Relaxed point defects in La2Zr2O7 (Fd-3m)

Each is one defect in a periodic cell, named by the atoms that it adds and removes. Nearby atoms may have rearranged, and its site needn't be the most stable one. Unless it was free, the lattice is the bulk crystal's, which may come from another functional.

Zr in place of one O atom (La16O55Zr17, charge +3, atomic moments summing to 0.9 μB), loosely relaxed in r2SCAN:
88
Lattice="0 10.8138 0 -10.8138 0 0 0 0 10.8138" pbc="T T T"
Zr -8.118 8.116 0.024
La -2.706 8.161 0.015
O -1.35 4.068 0.849
O -6.679 9.733 1.128
O -9.433 1.373 1.327
O -1.698 1.379 1.323
O -4.04 3.699 1.322
O -9.495 4.548 1.32
O -0.921 6.738 1.343
O -4.052 6.785 1.332
O -3.95 10.146 1.295
O -7.221 6.764 1.384
O -9.434 8.919 1.418
O -6.809 3.979 1.708
O -1.273 9.449 1.762
La -2.658 5.424 2.648
Zr -5.421 0.008 2.701
Zr -2.435 0.024 2.678
La -10.792 2.769 2.654
Zr -5.363 2.923 2.679
Zr -8.15 5.364 2.678
Zr -0.019 8.018 2.705
La -5.511 7.795 2.823
La -8.501 10.678 2.836
O -3.948 1.413 3.367
O -9.477 6.706 3.592
O -6.678 1.577 3.791
O -8.939 3.966 3.991
O -1.342 4.07 4.03
O -1.408 7.227 4.031
O -6.773 9.491 4.027
O -3.684 9.564 3.96
O -1.274 0.94 4.069
O -4.475 4.052 4.106
O -6.79 6.184 4.077
O -10.053 9.394 4.122
O -9.435 1.283 4.59
O -4.106 6.772 4.55
Zr -8.114 2.673 5.397
La -2.708 2.688 5.354
La -0.054 5.415 5.416
La -8.141 8.081 5.435
Zr -2.751 8.153 5.363
Zr -5.403 5.385 5.471
Zr -0.019 10.812 5.499
La -5.511 10.686 5.729
O -6.737 4 6.25
O -1.408 9.485 6.293
O -4.052 1.367 6.738
O -9.435 3.532 6.704
O -9.484 6.765 6.747
O -1.861 6.795 6.72
O -4.107 8.955 6.745
O -7.219 1.316 6.753
O -0.923 1.36 6.777
O -4.063 4.525 6.789
O -6.335 6.744 6.774
O -9.475 9.922 6.81
O -1.332 4.094 7.173
O -6.789 9.439 7.344
La -2.656 0.055 8.095
Zr -0.03 2.739 8.079
La -5.367 2.767 8.094
La -8.124 5.417 8.092
Zr -2.683 5.424 8.09
Zr -5.402 8.042 8.135
La -0.055 8.098 8.099
Zr -8.151 0.025 8.154
O -9.496 1.383 8.964
O -4.062 6.725 8.992
O -1.35 1.86 9.448
O -9.937 4.107 9.409
O -6.766 4.099 9.414
O -1.332 6.337 9.422
O -1.34 9.485 9.447
O -6.811 0.989 9.543
O -3.541 4.062 9.453
O -6.737 7.264 9.519
O -4.472 9.412 9.466
O -8.942 9.525 9.55
O -4.04 1.38 9.816
O -9.436 6.81 9.974
Zr -5.363 0.022 10.597
La -10.79 0.049 10.746
La -8.226 2.797 10.719
La -5.365 5.422 10.747
Zr -2.708 2.711 10.806
Zr -0.03 5.435 10.778

Zr in place of one O atom (La16O55Zr17, charge +1, atomic moments summing to 2 μB), loosely relaxed in r2SCAN:
88
Lattice="0 10.8138 0 -10.8138 0 0 0 0 10.8138" pbc="T T T"
La -2.705 8.161 0.01
O -1.355 4.06 0.836
O -6.688 9.59 1.087
O -9.462 1.397 1.317
O -1.746 1.373 1.328
O -4.041 3.701 1.336
O -9.5 4.543 1.333
O -0.9 6.738 1.35
O -4.042 6.768 1.334
O -3.977 10.056 1.27
O -7.231 6.769 1.376
O -9.428 8.93 1.395
O -6.805 4.006 1.724
O -1.284 9.454 1.776
Zr -5.437 0.026 2.656
Zr -2.501 0.01 2.684
La -10.809 2.763 2.653
Zr -5.377 2.924 2.693
Zr -8.157 5.38 2.679
La -2.645 5.425 2.655
Zr -0.005 8.042 2.698
La -5.508 7.816 2.802
La -8.455 10.715 2.79
O -3.956 1.435 3.403
O -9.487 6.702 3.59
O -6.672 1.694 3.95
O -8.943 3.978 4.004
O -1.334 4.069 4.042
O -1.407 7.253 4.029
O -6.764 9.507 4.004
O -3.687 9.548 3.986
O -1.293 0.906 4.065
O -4.46 4.08 4.101
O -6.791 6.197 4.079
O -10.013 9.389 4.128
O -4.105 6.775 4.542
O -9.444 1.296 4.577
Zr -8.071 2.647 5.384
La -2.709 2.698 5.361
La -0.031 5.396 5.431
La -8.133 8.115 5.421
Zr -2.76 8.151 5.385
Zr -5.407 5.407 5.488
Zr -0.001 10.804 5.495
La -5.498 10.721 5.678
O -6.736 4.011 6.262
O -1.405 9.485 6.288
O -4.039 1.378 6.737
O -9.443 3.538 6.707
O -9.473 6.766 6.74
O -1.877 6.782 6.722
O -4.125 8.967 6.746
O -7.226 1.309 6.789
O -0.907 1.364 6.766
O -4.058 4.519 6.787
O -6.311 6.752 6.79
O -9.474 9.93 6.821
O -1.331 4.093 7.205
O -6.827 9.408 7.179
La -2.667 0.038 8.095
Zr -10.811 2.725 8.075
La -5.374 2.746 8.111
La -8.105 5.428 8.111
Zr -2.7 5.439 8.098
La -0.002 8.11 8.136
Zr -5.457 8.13 8.2
Zr -8.088 10.777 8.217
O -9.483 1.357 8.97
O -4.083 6.74 8.986
O -9.926 4.094 9.419
O -6.758 4.087 9.424
O -1.34 6.332 9.432
O -4.314 9.424 9.425
O -6.813 1.076 9.539
O -1.353 1.856 9.453
O -3.569 4.061 9.459
O -6.759 7.131 9.493
O -9.094 9.489 9.518
O -1.334 9.483 9.452
O -4.059 1.349 9.798
O -9.436 6.807 9.956
Zr -5.44 10.751 10.555
La -8.201 2.783 10.732
La -5.37 5.418 10.744
La -10.811 0.059 10.754
Zr -2.733 2.69 10.801
Zr -10.813 5.451 10.77
Zr -8.023 8.205 10.81

Zr in place of one O atom (La16O55Zr17, charge +5, atomic moments summing to 0.5 μB), loosely relaxed in r2SCAN:
88
Lattice="0 10.8138 0 -10.8138 0 0 0 0 10.8138" pbc="T T T"
O -1.371 4.075 0.858
O -9.419 1.372 1.328
O -1.647 1.387 1.317
O -4.054 3.693 1.309
O -9.508 4.54 1.318
O -0.903 6.742 1.34
O -4.064 6.795 1.348
O -6.56 9.946 1.256
O -3.931 10.273 1.256
O -7.257 6.781 1.397
O -9.405 8.92 1.414
O -6.807 3.981 1.722
O -1.267 9.443 1.75
La -2.626 5.435 2.646
Zr -2.372 0.05 2.653
La -10.782 2.769 2.67
Zr -5.33 2.975 2.705
Zr -8.176 5.346 2.675
Zr -0.001 8.025 2.703
La -8.477 10.692 2.822
Zr -5.311 10.744 2.768
La -5.554 7.67 2.865
O -3.933 1.446 3.231
O -6.559 1.442 3.561
O -9.466 6.719 3.612
O -3.788 9.63 3.89
O -8.964 3.973 4.013
O -1.346 4.073 4.036
O -1.417 7.252 4.021
O -6.675 9.486 4.026
O -1.27 0.95 4.077
O -4.474 4.073 4.104
O -6.781 6.1 4.067
O -10.035 9.396 4.122
O -9.406 1.288 4.592
O -4.121 6.778 4.568
La -2.677 2.708 5.392
La -0.062 5.431 5.406
La -8.194 8.094 5.427
Zr -2.741 8.132 5.386
Zr -0.002 0.001 5.493
Zr -8.199 2.729 5.478
Zr -5.409 5.383 5.508
La -5.551 10.648 5.841
O -6.744 3.989 6.265
O -1.418 9.498 6.27
O -7.255 1.303 6.729
O -4.062 1.352 6.72
O -9.462 3.588 6.737
O -9.489 6.774 6.744
O -1.881 6.805 6.713
O -4.123 8.941 6.736
O -0.904 1.364 6.775
O -4.065 4.509 6.796
O -6.356 6.747 6.768
O -9.467 9.901 6.799
O -1.351 4.088 7.172
O -6.785 9.446 7.404
La -2.626 0.057 8.084
Zr -0.063 2.736 8.11
La -5.367 2.775 8.102
La -8.131 5.419 8.094
Zr -2.691 5.415 8.103
Zr -5.41 8.009 8.134
La -0.065 8.109 8.088
Zr -8.175 0.027 8.169
O -9.507 1.385 8.97
O -4.066 6.721 9.007
O -1.371 1.853 9.444
O -9.952 4.092 9.426
O -6.768 4.099 9.416
O -1.35 6.341 9.43
O -4.475 9.416 9.439
O -1.347 9.481 9.447
O -6.807 0.976 9.538
O -3.529 4.06 9.458
O -6.745 7.252 9.527
O -8.962 9.505 9.545
O -4.053 1.395 9.826
O -9.464 6.779 9.926
Zr -5.329 10.811 10.542
La -10.781 0.034 10.747
La -8.244 2.809 10.707
La -5.365 5.414 10.741
Zr -2.704 2.708 10.812
Zr -0.063 5.407 10.783
Zr -8.199 8.036 10.786
La -2.681 8.127 10.812

Zr in place of one O atom (La16O55Zr17, charge -1, atomic moments summing to 0.6 μB), loosely relaxed in r2SCAN:
88
Lattice="0 10.8138 0 -10.8138 0 0 0 0 10.8138" pbc="T T T"
Zr -8.067 8.179 0.04
La -2.729 8.163 0.026
Zr -2.809 2.634 0.073
O -1.348 4.041 0.867
O -6.779 9.585 1.002
O -9.465 1.388 1.312
O -1.667 1.373 1.33
O -4.011 3.837 1.336
O -9.476 4.531 1.334
O -4.028 6.729 1.314
O -0.899 6.742 1.347
O -4.062 9.717 1.317
O -7.223 6.754 1.357
O -9.489 8.954 1.369
O -6.784 3.992 1.737
O -1.343 9.47 1.794
Zr -5.499 0.111 2.593
Zr -2.704 0.092 2.612
Zr -5.291 2.836 2.631
La -0.005 2.734 2.657
Zr -8.125 5.383 2.683
La -2.664 5.428 2.673
La -5.44 7.945 2.736
Zr -0.054 8.089 2.691
La -8.409 10.724 2.79
O -9.471 6.735 3.547
O -4.062 1.388 3.801
O -6.779 1.699 3.927
O -1.343 0.909 4.048
O -8.977 4.022 4.022
O -1.32 4.069 4.05
O -1.379 7.226 4.048
O -6.776 9.473 4.039
O -3.634 9.502 4.016
O -4.425 4.093 4.086
O -6.783 6.225 4.071
O -10.005 9.406 4.11
O -4.084 6.78 4.535
O -9.489 1.331 4.556
Zr -8.065 2.66 5.336
Zr -0.053 0.011 5.429
La -2.728 2.677 5.352
Zr -5.39 5.391 5.423
La -0.009 5.388 5.421
La -8.1 8.105 5.411
Zr -2.742 8.153 5.364
La -5.439 10.777 5.569
O -6.741 4.024 6.233
O -1.379 9.469 6.296
O -9.443 3.55 6.729
O -9.464 6.766 6.745
O -1.858 6.772 6.745
O -4.085 8.978 6.736
O -7.223 1.342 6.76
O -4.028 1.387 6.791
O -0.899 1.355 6.776
O -4.067 4.529 6.789
O -6.294 6.746 6.77
O -9.472 9.959 6.78
O -1.323 4.087 7.222
O -6.784 9.444 7.29
Zr -8.127 0.017 8.132
La -2.663 0.03 8.091
Zr -0.014 2.721 8.104
La -5.374 2.751 8.099
La -8.125 5.409 8.104
Zr -2.693 5.403 8.114
Zr -5.39 8.094 8.126
La -0.009 8.094 8.126
O -9.477 1.366 8.98
O -4.068 6.728 8.984
O -9.913 4.084 9.433
O -6.772 4.091 9.425
O -1.324 6.296 9.431
O -4.426 9.433 9.424
O -6.786 0.956 9.526
O -1.35 1.844 9.477
O -3.588 4.048 9.47
O -6.74 7.285 9.492
O -8.979 9.494 9.495
O -1.319 9.468 9.45
O -4.011 1.367 9.686
O -9.444 6.785 9.957
Zr -5.292 0.071 10.683
La -0.004 0.047 10.782
La -8.16 2.741 10.773
La -5.372 5.421 10.765
Zr -0.014 5.412 10.795

Zr in place of one La atom (La15O56Zr17, charge +1), loosely relaxed in r2SCAN:
88
Lattice="0 10.8138 0 -10.8138 0 0 0 0 10.8138" pbc="T T T"
Zr -2.704 2.688 0.03
Zr -8.125 8.108 0.03
La -8.055 2.776 0.079
La -2.591 8.229 0.144
O -1.323 4.036 0.842
O -6.776 9.489 0.845
O -9.661 1.153 1.046
O -6.297 1.379 1.317
O -4.052 3.588 1.331
O -9.434 4.518 1.32
O -7.228 6.765 1.333
O -4.013 6.802 1.339
O -0.862 6.75 1.362
O -9.412 8.872 1.449
O -4.065 9.949 1.362
O -1.951 1.409 1.457
O -6.76 4.054 1.845
O -1.453 9.365 2.003
La -0.105 2.59 2.636
La -8.217 10.716 2.635
Zr -5.4 2.694 2.709
Zr -8.116 5.415 2.711
La -2.706 5.406 2.716
La -5.416 8.108 2.711
Zr -0.011 8.092 2.745
Zr -2.727 10.805 2.749
O -4.088 1.345 3.656
O -9.467 6.731 3.65
O -6.767 1.825 4.033
O -1.335 3.999 4.015
O -8.986 4.051 4.037
O -4.514 4.058 4.044
O -6.754 6.301 4.044
O -6.816 9.476 4.014
O -1.365 0.878 4.09
O -1.353 7.147 4.091
O -9.935 9.45 4.088
O -3.667 9.458 4.094
O -9.482 1.337 4.455
O -4.058 6.749 4.509
Zr -8.116 2.697 5.344
Zr -10.812 0.002 5.435
La -5.415 0.007 5.361
La -2.715 2.693 5.407
La -10.788 5.393 5.354
Zr -5.416 5.398 5.405
La -8.128 8.103 5.407
Zr -2.714 8.096 5.404
O -6.77 4.044 6.272
O -1.357 9.458 6.286
O -7.246 1.341 6.733
O -9.473 3.564 6.733
O -4.054 1.325 6.78
O -0.882 1.351 6.798
O -4.059 4.523 6.76
O -9.488 6.759 6.778
O -6.286 6.751 6.763
O -1.844 6.781 6.794
O -4.031 8.971 6.793
O -9.46 9.928 6.793
O -1.369 4.06 7.233
O -6.751 9.445 7.227
La -5.4 2.709 8.111
Zr -0.01 2.788 8.055
La -8.098 5.422 8.106
Zr -2.725 5.428 8.125
Zr -5.384 8.088 8.127
La -0.05 8.069 8.121
Zr -8.025 10.802 8.051
La -2.736 10.765 8.121
O -9.468 1.344 8.945
O -4.096 6.716 8.996
O -6.734 0.886 9.432
O -9.919 4.074 9.439
O -3.556 4.031 9.455
O -6.754 4.063 9.488
O -1.357 6.328 9.471
O -6.786 7.265 9.452
O -4.478 9.454 9.474
O -1.156 1.708 9.584
O -9.102 9.656 9.58
O -1.139 9.67 9.609
O -4.005 1.334 9.887
O -9.481 6.809 9.889
Zr -10.557 0.249 10.266
Zr -5.396 0.008 10.802
Zr -10.809 5.418 10.804
La -5.356 5.444 10.791

One interstitial O atom (La32O113Zr32, charge -2), relaxed in r2SCAN:
177
Lattice="-10.8138 0 10.8138 0 10.8138 10.8138 -10.8138 10.8138 0" pbc="T T T"
O -1.836 1.342 1.341
O -9.472 8.979 1.341
O -4.056 3.591 1.352
O -7.224 6.759 1.352
Zr -2.703 0 2.704
Zr -5.407 2.704 2.704
La 0.001 2.719 2.718
Zr -8.109 5.407 2.704
Zr -10.814 8.111 2.704
La -8.095 10.814 2.718
O -4.056 1.353 3.59
O -9.461 6.759 3.59
O -4.535 4.056 4.055
O -1.414 4.056 4.055
O -6.758 6.279 4.055
O -6.758 9.4 4.055
O -9.928 9.465 4.053
O -12.163 11.699 4.053
O -4.056 6.759 4.52
O -9.439 12.19 4.535
Zr -8.109 2.704 5.406
La -10.814 5.411 5.411
Zr -5.407 5.407 5.406
La 0 5.393 5.392
La -8.114 8.112 5.411
La -16.216 10.814 5.411
Zr -10.791 10.837 5.4
La -5.422 10.814 5.392
La -13.516 13.514 5.411
O -6.758 4.055 6.279
O -12.165 9.462 6.277
O -7.238 12.19 6.736
O -9.439 14.388 6.735
O -7.224 1.353 6.758
O -9.461 3.591 6.758
O -4.056 4.522 6.758
O -12.629 6.758 6.757
O -9.465 6.762 6.761
O -6.293 6.759 6.758
O -1.836 6.77 6.769
O -14.87 9 6.757
O -4.045 8.979 6.768
O -9.461 9.927 6.757
O -14.866 12.163 6.761
O -11.702 12.167 6.757
O -6.757 9.465 7.225
O -12.163 14.872 7.225
Zr -8.109 0 8.111
Zr -10.814 2.705 8.111
La -8.114 5.412 8.11
Zr -2.703 5.407 8.111
La -10.814 8.111 8.11
Zr -5.408 8.111 8.111
La -13.517 10.814 8.11
Zr -8.104 10.837 8.088
La -16.216 13.513 8.11
Zr -10.792 13.524 8.088
La -5.422 13.533 8.11
La -8.095 16.206 8.11
O -9.472 1.342 8.977
O -14.87 6.758 8.998
O -4.044 6.77 8.977
O -9.46 12.168 8.998
O -6.759 4.056 9.399
O -9.928 4.054 9.464
O -12.165 6.277 9.461
O -6.757 7.225 9.464
O -15.35 9.462 9.462
O -12.165 9.463 9.462
O -8.981 9.462 9.462
O -4.528 9.462 9.462
O -1.352 9.462 9.462
O -17.574 11.699 9.464
O -6.756 11.699 9.459
O -12.165 12.647 9.462
O -14.402 14.871 9.464
O -9.928 14.872 9.459
O -6.758 14.87 9.524
O -12.165 17.099 9.461
O -9.461 6.758 9.926
O -14.87 12.168 9.925
O -4.045 12.156 9.946
O -9.473 17.584 9.946
Zr -13.517 2.705 10.813
La -8.096 2.718 10.814
La -16.216 5.412 10.813
Zr -10.791 5.401 10.836
La -5.421 5.393 10.813
Zr -18.923 8.112 10.813
La -13.517 8.111 10.813
Zr -8.104 8.089 10.836
La -21.624 10.818 10.817
Zr -16.227 10.837 10.836
La -10.814 10.814 10.814
Zr -5.408 10.814 10.813
Zr -13.539 13.525 10.835
La -8.114 13.513 10.813
Zr -10.814 16.221 10.813
La -13.521 18.921 10.817
O -12.163 4.054 11.699
O -17.574 9.465 11.699
O -6.756 9.46 11.699
O -12.167 14.871 11.698
O -9.439 4.535 12.188
O -7.239 6.737 12.188
O -14.866 6.762 12.162
O -11.702 6.758 12.166
O -9.46 9 12.166
O -14.87 9.927 12.167
O -4.045 9.948 12.155
O -20.278 12.163 12.164
O -17.092 12.189 12.188
O -12.629 12.168 12.167
O -9.465 12.163 12.162
O -6.293 12.167 12.166
O -14.891 14.389 12.188
O -9.462 15.335 12.166
O -14.867 17.575 12.164
O -11.681 17.583 12.155
O -17.572 14.87 12.353
O -12.165 9.462 12.646
O -6.758 14.869 12.645
O -12.165 20.276 12.638
La -13.517 5.411 13.512
La -16.216 8.111 13.513
Zr -10.791 8.089 13.524
La -5.422 8.111 13.532
Zr -13.539 10.837 13.524
La -8.114 10.814 13.513
La -10.814 13.514 13.513
La -13.516 16.206 13.532
Zr -16.32 13.617 13.616
Zr -18.825 16.122 13.616
O -9.439 6.736 14.388
O -14.891 12.189 14.389
O -12.163 7.225 14.871
O -14.402 9.465 14.87
O -9.928 9.46 14.871
O -6.759 9.525 14.868
O -12.167 11.699 14.87
O -17.572 12.353 14.868
O -6.758 12.645 14.869
O -20.088 14.87 14.869
O -17.572 14.869 14.869
O -15.056 14.87 14.868
O -12.103 14.87 14.868
O -8.982 14.869 14.868
O -17.572 17.385 14.868
O -12.168 18.039 14.867
O -14.402 20.273 14.866
O -9.462 12.167 15.334
O -14.892 17.551 15.349
Zr -18.824 13.617 16.121
Zr -16.32 16.122 16.121
Zr -13.516 8.111 16.219
La -8.095 8.111 16.206
Zr -10.814 10.814 16.219
La -13.517 13.532 16.205
Zr -13.539 18.903 16.214
O -12.165 9.462 17.099
O -17.573 14.87 17.385
O -14.892 15.349 17.549
O -17.091 17.55 17.549
O -9.472 9.948 17.583
O -14.867 12.164 17.574
O -11.681 12.156 17.582
O -20.277 17.574 17.574
O -12.168 14.868 18.039
O -17.574 20.274 18.038
La -13.52 10.819 18.92
Zr -13.539 16.215 18.901
La -21.624 18.921 18.92
Zr -16.227 18.902 18.901
O -12.166 12.639 20.275
O -14.402 14.867 20.273
O -17.574 18.039 20.273
O -19.802 20.276 20.275
